Relaxed structures: P42/mnm MoO2(101) on P63/mmc InGaO3(0001)

2 cells of MoO2(101) on 6 of InGaO3(0001), with [10-1] along [01-10]; the film is strained by +2.6% and +1.4% in the plane and −1.3% along its normal. The learned potential PET-MAD placed the film on the substrate, for up to three pairs of terminations. DFT then relaxed up to 6 Å on each side of the interface, with the rest of the substrate held and the rest of the film rigid, and the same atoms of each slab alone.

The interface (18 Ga, 18 In, 20 Mo and 94 O atoms), relaxed in r2SCAN+rVV10:
150
Lattice="-4.9823 -2.8765 0 4.9823 -8.6296 0 0 0 44.8" pbc="T T F"
O 1.264 -8.862 7.085
O -0.396 -5.986 7.085
O -2.057 -3.109 7.085
Ga 0.373 -7.459 7.785
Ga -1.288 -4.582 7.785
Ga -2.949 -1.706 7.785
O 3.28 -7.694 9.649
O 0.043 -7.645 9.567
O -1.617 -4.769 9.567
O 1.619 -4.818 9.649
O -3.278 -1.892 9.567
O -0.042 -1.941 9.649
In 3.279 -5.777 10.605
In 1.618 -2.9 10.605
In -0.042 -0.024 10.605
In 1.691 -8.611 10.761
In 0.03 -5.734 10.761
In -1.631 -2.858 10.761
O 0.01 -9.581 11.692
O -1.651 -6.705 11.692
O -3.312 -3.828 11.692
O 3.31 -9.593 11.768
O 1.65 -6.716 11.768
O -0.011 -3.84 11.768
Ga 0 -9.588 13.686
O 1.661 -8.629 13.686
Ga -1.661 -6.712 13.686
Ga 1.661 -6.712 13.686
O 0 -5.753 13.686
O 3.321 -5.753 13.686
Ga -3.322 -3.835 13.686
Ga 0 -3.835 13.686
O -1.661 -2.876 13.686
O 1.661 -2.876 13.686
Ga -1.661 -0.959 13.686
O 0 0 13.686
O 0 -9.588 15.641
O -1.661 -6.712 15.641
O 1.661 -6.712 15.641
O -3.322 -3.835 15.641
O 0 -3.835 15.641
O -1.661 -0.959 15.641
In 1.661 -8.629 16.693
In 0 -5.753 16.693
In 3.321 -5.753 16.693
In -1.661 -2.876 16.693
In 1.661 -2.876 16.693
In 0 0 16.693
O 0 -7.671 17.744
O 3.322 -7.671 17.744
O -1.661 -4.794 17.744
O 1.661 -4.794 17.744
O -3.321 -1.918 17.744
O 0 -1.918 17.744
O 1.661 -8.629 19.699
Ga 0 -7.671 19.699
Ga 3.322 -7.671 19.699
O 0 -5.753 19.699
O 3.321 -5.753 19.699
Ga -1.661 -4.794 19.699
Ga 1.661 -4.794 19.699
O -1.661 -2.876 19.699
O 1.661 -2.876 19.699
Ga -3.321 -1.918 19.699
Ga 0 -1.918 19.699
O 0 0 19.699
O 1.65 -4.839 21.602
O -0.064 -1.921 21.608
O 3.288 -7.699 21.706
O 0.098 -7.647 21.728
O -1.699 -4.807 21.683
O 1.737 -10.461 21.775
In -1.615 -8.612 22.51
In -4.94 -2.866 22.499
In 1.596 -2.903 22.586
In -0.046 -5.739 22.733
In -1.661 -2.917 22.853
In 1.732 -8.586 22.996
O 0.034 -3.857 23.706
O -1.88 -6.84 23.822
O -3.48 -3.944 23.781
O -0.035 -9.468 23.911
O 1.722 -6.487 23.88
O -1.318 -1.013 23.956
Ga 2.09 -5.014 25.009
Ga 0.177 -1.117 25.165
Ga -0.201 -9.589 25.799
O -4.052 -2.439 25.985
O 0.727 -4.638 26.11
O 3.298 -8.001 26.163
O -1.6 -8.275 26.297
O 0.422 -1.968 26.808
O 0.694 -8.366 27.054
O -1.782 -3.782 27.159
Mo 0.056 -3.853 27.584
Mo 2.519 -8.409 27.718
Mo -3.512 -3.282 27.72
Mo -1.039 -7.407 27.914
O -0.196 -5.784 28.301
O 2.136 -3.908 28.338
O -2.623 -1.556 28.315
O 4.666 -8.318 28.437
O 2.223 -7.339 29.281
O -0.612 -8.431 29.43
O -0.261 -3.094 29.37
O -3.035 -4.165 29.471
Mo 4.18 -7.479 30.209
Mo 0.43 -6.694 30.241
Mo 1.676 -3.107 30.213
Mo -2.081 -2.437 30.22
O 1.12 -10.489 30.742
O 3.74 -9.293 30.744
O -1.366 -6.145 30.74
O 1.277 -4.972 30.733
O 0.63 -7.886 31.78
O 3.255 -6.707 31.798
O -1.862 -3.578 31.798
O 0.767 -2.381 31.803
Mo 0.206 -9.731 32.373
Mo 1.455 -6.133 32.376
Mo -2.285 -5.416 32.373
Mo -1.036 -1.818 32.376
O 2.172 -9.775 33.087
O -0.319 -5.46 33.087
O 2.4 -4.417 33.085
O -0.091 -0.103 33.085
O -0.285 -8.838 34.131
O 1.987 -7.016 34.13
O -2.776 -4.523 34.131
O -0.504 -2.701 34.13
Mo 1.664 -8.82 34.861
Mo 2.974 -5.337 34.859
Mo -0.828 -4.506 34.861
Mo 0.483 -1.023 34.859
O 1.277 -10.725 35.4
O 3.621 -9.035 35.396
O -1.215 -6.411 35.4
O 1.129 -4.72 35.396
O 0.824 -8.091 36.558
O 3.187 -6.427 36.558
O -1.667 -3.776 36.558
O 0.696 -2.113 36.558
Mo 2.803 -8.44 37.004
Mo -1.106 -7.419 37.006
Mo 0.312 -4.125 37.004
Mo -3.597 -3.104 37.006
O 2.286 -10.086 37.704
O 4.676 -8.482 37.703
O -0.205 -5.771 37.704
O 2.185 -4.167 37.703

The strained slab of P42/mnm MoO2(101) alone (20 Mo and 40 O atoms), relaxed in r2SCAN+rVV10:
60
Lattice="-4.9823 -2.8765 0 4.9823 -8.6296 0 0 0 24" pbc="T T F"
O 0.781 -7.951 6.799
O 3.25 -6.474 6.799
O -1.71 -3.636 6.799
O 0.759 -2.159 6.799
Mo 2.535 -8.19 7.337
Mo -1.062 -7.713 7.337
Mo 0.044 -3.875 7.337
Mo -3.553 -3.398 7.337
O -0.137 -11.151 7.919
O 2.511 -9.984 7.92
O -2.628 -6.836 7.919
O 0.02 -5.669 7.92
O -0.444 -8.386 9.038
O 2.26 -7.317 9.038
O -2.935 -4.071 9.038
O -0.231 -3.003 9.038
Mo 4.241 -7.381 9.773
Mo 0.492 -6.639 9.775
Mo 1.75 -3.066 9.773
Mo -1.999 -2.324 9.775
O 1.192 -10.387 10.298
O 3.837 -9.214 10.299
O -1.299 -6.072 10.298
O 1.346 -4.899 10.299
O 0.682 -7.807 11.369
O 3.325 -6.632 11.367
O -1.809 -3.492 11.369
O 0.834 -2.317 11.367
Mo 0.271 -9.657 11.927
Mo 1.519 -6.059 11.931
Mo -2.221 -5.342 11.927
Mo -0.972 -1.744 11.931
O 2.236 -9.702 12.642
O -0.255 -5.387 12.642
O 2.464 -4.344 12.639
O -0.027 -0.029 12.639
O -0.221 -8.765 13.685
O 2.051 -6.942 13.684
O -2.712 -4.45 13.685
O -0.44 -2.627 13.684
Mo 1.728 -8.747 14.416
Mo 3.038 -5.264 14.414
Mo -0.764 -4.432 14.416
Mo 0.547 -0.949 14.414
O 3.684 -8.962 14.95
O 1.193 -4.647 14.95
O 1.341 -10.652 14.954
O -1.151 -6.337 14.954
O 0.888 -8.018 16.113
O 3.251 -6.354 16.112
O -1.603 -3.703 16.113
O 0.76 -2.039 16.112
Mo 2.867 -8.367 16.558
Mo -1.042 -7.346 16.56
Mo 0.376 -4.052 16.558
Mo -3.533 -3.031 16.56
O 2.35 -10.013 17.259
O 4.74 -8.409 17.257
O -0.141 -5.698 17.259
O 2.249 -4.094 17.257
